Relaxed structures from a DFT study of C2H5 adsorbed on Ru(10-11)

They can include metastable forms and reference structures, such as a clean host or a free molecule. Learned potentials proposed many of the starting structures, and made any amorphous part.

A slab (C2H5Ru56), relaxed in rev-vdW-DF2 with the first 28 atoms held:
63
Lattice="9.7555 0 0 -4.8777 9.4871 0 0 0 22.5" pbc="T T F"
Ru 3.493 0 6
Ru 8.371 1.355 6
Ru 3.493 2.711 6
Ru -1.385 4.066 6
Ru 3.493 5.421 6
Ru -1.385 6.777 6
Ru 3.493 8.132 6
Ru 0.866 0 6.343
Ru 5.743 1.355 6.343
Ru 0.866 2.711 6.343
Ru 5.744 4.066 6.343
Ru 0.866 5.421 6.343
Ru 5.744 6.777 6.343
Ru 0.866 8.132 6.343
Ru 7.241 0 8.058
Ru 2.363 1.355 8.058
Ru 7.241 2.711 8.058
Ru 2.363 4.066 8.058
Ru -2.515 5.421 8.058
Ru 2.363 6.777 8.058
Ru -2.515 8.132 8.058
Ru 4.614 0 8.401
Ru -0.264 1.355 8.401
Ru 4.614 2.711 8.401
Ru -0.264 4.066 8.401
Ru 4.614 5.421 8.401
Ru -0.264 6.777 8.401
Ru 4.614 8.132 8.401
Ru 1.217 2.719 10.145
Ru 1.23 5.426 10.15
Ru 1.226 0.01 10.153
Ru 6.095 1.358 10.16
Ru 6.105 4.077 10.17
Ru 6.103 6.783 10.155
Ru 1.223 8.142 10.156
Ru 8.351 0.007 10.488
Ru 3.489 1.368 10.493
Ru 8.34 2.717 10.49
Ru 3.491 4.06 10.493
Ru -1.396 5.439 10.464
Ru 3.473 6.787 10.485
Ru -1.406 8.137 10.485
Ru 0.143 1.359 12.139
Ru 0.132 4.078 12.135
Ru 5.008 5.447 12.14
Ru 0.132 6.774 12.14
Ru 5.013 8.141 12.147
Ru 0.125 9.468 12.141
Ru 4.978 2.715 12.191
Ru 2.345 0.003 12.428
Ru 2.315 2.719 12.416
Ru 2.346 5.428 12.428
Ru -2.532 6.777 12.427
Ru 2.345 8.13 12.428
Ru 7.256 1.358 12.458
Ru 7.239 4.054 12.48
H 4.621 2.533 14.186
C 6.869 2.819 14.227
H 7.303 1.764 14.39
C 5.479 2.882 14.849
H 7.608 3.43 14.787
H 5.221 3.903 15.158
H 5.38 2.197 15.71

A slab (C2H5Ru56), relaxed in rev-vdW-DF2 with the first 28 atoms held:
63
Lattice="9.7555 0 0 -4.8777 9.4871 0 0 0 22.5" pbc="T T F"
Ru 3.493 0 6
Ru 8.371 1.355 6
Ru 3.493 2.711 6
Ru -1.385 4.066 6
Ru 3.493 5.421 6
Ru -1.385 6.777 6
Ru 3.493 8.132 6
Ru 0.866 0 6.343
Ru 5.743 1.355 6.343
Ru 0.866 2.711 6.343
Ru 5.744 4.066 6.343
Ru 0.866 5.421 6.343
Ru 5.744 6.777 6.343
Ru 0.866 8.132 6.343
Ru 7.241 0 8.058
Ru 2.363 1.355 8.058
Ru 7.241 2.711 8.058
Ru 2.363 4.066 8.058
Ru -2.515 5.421 8.058
Ru 2.363 6.777 8.058
Ru -2.515 8.132 8.058
Ru 4.614 0 8.401
Ru -0.264 1.355 8.401
Ru 4.614 2.711 8.401
Ru -0.264 4.066 8.401
Ru 4.614 5.421 8.401
Ru -0.264 6.777 8.401
Ru 4.614 8.132 8.401
Ru 1.221 0.001 10.153
Ru 6.108 1.363 10.152
Ru 1.221 2.725 10.156
Ru 6.097 4.071 10.151
Ru 1.223 5.431 10.152
Ru 6.1 6.782 10.152
Ru 1.22 8.144 10.152
Ru 8.369 0.013 10.489
Ru 3.475 1.36 10.487
Ru -1.387 2.709 10.487
Ru 3.475 4.069 10.496
Ru -1.405 5.434 10.485
Ru 3.471 6.777 10.488
Ru -1.402 8.139 10.497
Ru 5.015 0.007 12.145
Ru 5.017 2.714 12.144
Ru 0.114 4.105 12.139
Ru 5.016 5.42 12.148
Ru 4.995 8.106 12.138
Ru 0.178 1.363 12.176
Ru 0.138 6.791 12.151
Ru 7.222 1.364 12.422
Ru 7.22 4.064 12.425
Ru 2.343 5.447 12.426
Ru -2.534 6.765 12.43
Ru 2.344 8.15 12.426
Ru 2.369 2.756 12.454
Ru -2.51 9.455 12.453
C 1.305 1.368 14.029
H 1.997 0.465 14.28
H 2 2.268 14.282
H 9.4 0.482 15.132
H -0.348 2.263 15.136
C 0.29 1.37 15.189
H 0.807 1.366 16.163

A slab (C2H5Ru56), relaxed in rev-vdW-DF2 with the first 28 atoms held:
63
Lattice="9.7555 0 0 -4.8777 9.4871 0 0 0 22.5" pbc="T T F"
Ru 3.493 0 6
Ru 8.371 1.355 6
Ru 3.493 2.711 6
Ru -1.385 4.066 6
Ru 3.493 5.421 6
Ru -1.385 6.777 6
Ru 3.493 8.132 6
Ru 0.866 0 6.343
Ru 5.743 1.355 6.343
Ru 0.866 2.711 6.343
Ru 5.744 4.066 6.343
Ru 0.866 5.421 6.343
Ru 5.744 6.777 6.343
Ru 0.866 8.132 6.343
Ru 7.241 0 8.058
Ru 2.363 1.355 8.058
Ru 7.241 2.711 8.058
Ru 2.363 4.066 8.058
Ru -2.515 5.421 8.058
Ru 2.363 6.777 8.058
Ru -2.515 8.132 8.058
Ru 4.614 0 8.401
Ru -0.264 1.355 8.401
Ru 4.614 2.711 8.401
Ru -0.264 4.066 8.401
Ru 4.614 5.421 8.401
Ru -0.264 6.777 8.401
Ru 4.614 8.132 8.401
Ru 6.1 1.361 10.149
Ru 1.227 0.005 10.151
Ru 1.224 2.717 10.152
Ru 6.101 4.078 10.151
Ru 1.22 5.425 10.157
Ru 6.102 6.785 10.15
Ru 1.235 8.142 10.164
Ru 8.353 0.011 10.483
Ru 3.475 1.366 10.485
Ru 8.347 2.709 10.484
Ru 3.476 4.07 10.485
Ru -1.388 5.434 10.489
Ru 3.471 6.781 10.489
Ru -1.38 8.129 10.493
Ru 5.001 0.036 12.137
Ru 0.141 1.354 12.144
Ru 5.015 2.724 12.146
Ru 0.112 4.039 12.134
Ru 5.018 5.428 12.144
Ru 5.025 8.138 12.134
Ru 0.133 6.79 12.19
Ru 2.347 0.006 12.428
Ru 7.22 1.381 12.421
Ru 2.347 2.71 12.425
Ru 7.219 4.079 12.425
Ru -2.54 6.786 12.421
Ru 2.366 5.388 12.452
Ru 2.374 8.142 12.502
C 1.472 6.761 14.053
H 0.369 6.673 14.293
H 1.879 5.737 14.365
H 2.783 8.627 14.362
C 2.12 7.854 14.908
H 1.37 8.467 15.423
H 2.832 7.42 15.624

A slab (C2H5Ru56), relaxed in rev-vdW-DF2 with the first 28 atoms held:
63
Lattice="9.7555 0 0 -4.8777 9.4871 0 0 0 22.5" pbc="T T F"
Ru 3.493 0 6
Ru 8.371 1.355 6
Ru 3.493 2.711 6
Ru -1.385 4.066 6
Ru 3.493 5.421 6
Ru -1.385 6.777 6
Ru 3.493 8.132 6
Ru 0.866 0 6.343
Ru 5.743 1.355 6.343
Ru 0.866 2.711 6.343
Ru 5.744 4.066 6.343
Ru 0.866 5.421 6.343
Ru 5.744 6.777 6.343
Ru 0.866 8.132 6.343
Ru 7.241 0 8.058
Ru 2.363 1.355 8.058
Ru 7.241 2.711 8.058
Ru 2.363 4.066 8.058
Ru -2.515 5.421 8.058
Ru 2.363 6.777 8.058
Ru -2.515 8.132 8.058
Ru 4.614 0 8.401
Ru -0.264 1.355 8.401
Ru 4.614 2.711 8.401
Ru -0.264 4.066 8.401
Ru 4.614 5.421 8.401
Ru -0.264 6.777 8.401
Ru 4.614 8.132 8.401
Ru 6.1 6.782 10.15
Ru 1.223 0.012 10.151
Ru 6.098 1.359 10.157
Ru 1.224 2.719 10.15
Ru 6.113 4.076 10.163
Ru 1.227 5.426 10.151
Ru 1.224 8.139 10.152
Ru 8.354 0.004 10.485
Ru 3.49 1.368 10.489
Ru 8.349 2.715 10.488
Ru 3.498 4.063 10.493
Ru -1.403 5.433 10.483
Ru 3.475 6.787 10.485
Ru -1.408 8.13 10.484
Ru 0.14 1.362 12.144
Ru 0.147 4.072 12.134
Ru 5.001 5.457 12.137
Ru 0.141 6.775 12.144
Ru 5.015 8.145 12.146
Ru 0.111 9.46 12.134
Ru 5.011 2.724 12.19
Ru 2.341 0.013 12.425
Ru 2.338 2.72 12.422
Ru 2.347 5.427 12.428
Ru -2.535 6.802 12.421
Ru 2.347 8.131 12.425
Ru 7.243 1.321 12.452
Ru 7.251 4.075 12.502
C 6.351 2.695 14.055
H 5.248 2.612 14.295
H 6.756 1.669 14.363
H -2.088 4.555 14.361
C 7.004 3.784 14.91
H 6.257 4.399 15.428
H 7.715 3.345 15.623

A slab (C2H5Ru56), relaxed in rev-vdW-DF2 with the first 28 atoms held:
63
Lattice="9.7555 0 0 -4.8777 9.4871 0 0 0 22.5" pbc="T T F"
Ru 3.493 0 6
Ru 8.371 1.355 6
Ru 3.493 2.711 6
Ru -1.385 4.066 6
Ru 3.493 5.421 6
Ru -1.385 6.777 6
Ru 3.493 8.132 6
Ru 0.866 0 6.343
Ru 5.743 1.355 6.343
Ru 0.866 2.711 6.343
Ru 5.744 4.066 6.343
Ru 0.866 5.421 6.343
Ru 5.744 6.777 6.343
Ru 0.866 8.132 6.343
Ru 7.241 0 8.058
Ru 2.363 1.355 8.058
Ru 7.241 2.711 8.058
Ru 2.363 4.066 8.058
Ru -2.515 5.421 8.058
Ru 2.363 6.777 8.058
Ru -2.515 8.132 8.058
Ru 4.614 0 8.401
Ru -0.264 1.355 8.401
Ru 4.614 2.711 8.401
Ru -0.264 4.066 8.401
Ru 4.614 5.421 8.401
Ru -0.264 6.777 8.401
Ru 4.614 8.132 8.401
Ru 6.097 1.363 10.149
Ru 1.233 0 10.165
Ru 1.22 2.726 10.156
Ru 6.096 4.072 10.152
Ru 1.223 5.428 10.152
Ru 6.101 6.785 10.154
Ru 1.228 8.143 10.15
Ru 8.369 0.02 10.493
Ru 3.467 1.356 10.487
Ru -1.388 2.707 10.491
Ru 3.47 4.069 10.495
Ru -1.408 5.428 10.489
Ru 3.471 6.777 10.487
Ru -1.39 8.116 10.461
Ru 5.018 2.717 12.145
Ru 0.113 4.104 12.139
Ru 5.015 5.426 12.148
Ru 0.128 6.794 12.145
Ru 4.998 8.111 12.138
Ru 0.128 9.486 12.137
Ru 0.113 1.355 12.19
Ru 7.2 1.362 12.423
Ru 7.214 4.076 12.427
Ru 2.34 5.443 12.424
Ru -2.535 6.794 12.428
Ru 2.341 8.143 12.428
Ru 2.343 0.026 12.467
Ru 2.381 2.74 12.453
C 1.492 1.26 14.033
H 0.339 1.456 14.099
H 1.903 2.325 14.271
C 1.809 0.44 15.3
H -3.626 8.981 15.294
H 2.883 0.211 15.358
H 1.533 1.002 16.208
